Relaxed surfaces of AlCu3Se4Tl2 (P42/mcm)

Miller indices refer to the conventional cell with roughly a = 5.6 Å, c = 13.6 Å. A slab's termination, or an adsorbate's site, needn't be the most stable one. Unless it was free, the lattice is the bulk crystal's, which may come from another functional.

A (001) slab (2 Al, 6 Cu, 8 Se and 4 Tl atoms), relaxed in r2SCAN+rVV10:
20
Lattice="5.5629 0 0 0 5.5629 0 0 0 28.2952" pbc="T T F"
Tl 4.081 4.081 7.665
Se 4.177 1.298 9.168
Se 1.298 4.177 9.168
Cu 2.763 2.763 10.649
Al 0.023 0.023 10.677
Cu 5.55 2.725 10.667
Cu 2.725 5.55 10.667
Se 4.218 4.218 12.133
Se 1.349 1.349 12.21
Tl 4.167 1.396 14.148
Tl 1.396 4.167 14.148
Se 4.214 4.214 16.085
Se 1.345 1.345 16.162
Cu 2.838 0.013 17.628
Cu 0.013 2.838 17.628
Cu 2.8 2.8 17.646
Al 5.54 5.54 17.618
Se 4.265 1.385 19.127
Se 1.385 4.265 19.127
Tl 1.482 1.482 20.63

A (001) slab (4 Al, 12 Cu, 16 Se and 8 Tl atoms), relaxed in r2SCAN+rVV10 with the first 22 atoms held:
40
Lattice="5.5629 0 0 0 5.5629 0 0 0 42.1904" pbc="T T F"
Tl 4.172 1.391 14.148
Tl 1.391 4.172 14.148
Se 1.345 1.345 16.121
Se 4.218 4.218 16.121
Al 0 0 17.621
Cu 2.781 0 17.621
Cu 0 2.781 17.621
Cu 2.781 2.781 17.621
Se 4.218 1.345 19.122
Se 1.345 4.218 19.122
Tl 1.391 1.391 21.095
Tl 4.172 4.172 21.095
Se 4.218 1.345 23.068
Se 1.345 4.218 23.068
Al 0 0 24.569
Cu 2.781 0 24.569
Cu 0 2.781 24.569
Cu 2.781 2.781 24.569
Se 1.345 1.345 26.07
Se 4.218 4.218 26.07
Tl 4.172 1.391 28.043
Tl 1.391 4.172 28.043
Tl 4.081 4.081 7.665
Se 4.177 1.298 9.168
Se 1.298 4.177 9.168
Cu 2.763 2.763 10.649
Al 0.023 0.023 10.677
Cu 5.55 2.725 10.667
Cu 2.725 5.55 10.667
Se 4.218 4.218 12.133
Se 1.349 1.349 12.21
Se 4.214 4.214 29.98
Se 1.345 1.345 30.057
Cu 2.838 0.013 31.523
Cu 0.013 2.838 31.523
Cu 2.8 2.8 31.541
Al 5.54 5.54 31.513
Se 4.265 1.385 33.022
Se 1.385 4.265 33.022
Tl 1.482 1.482 34.525
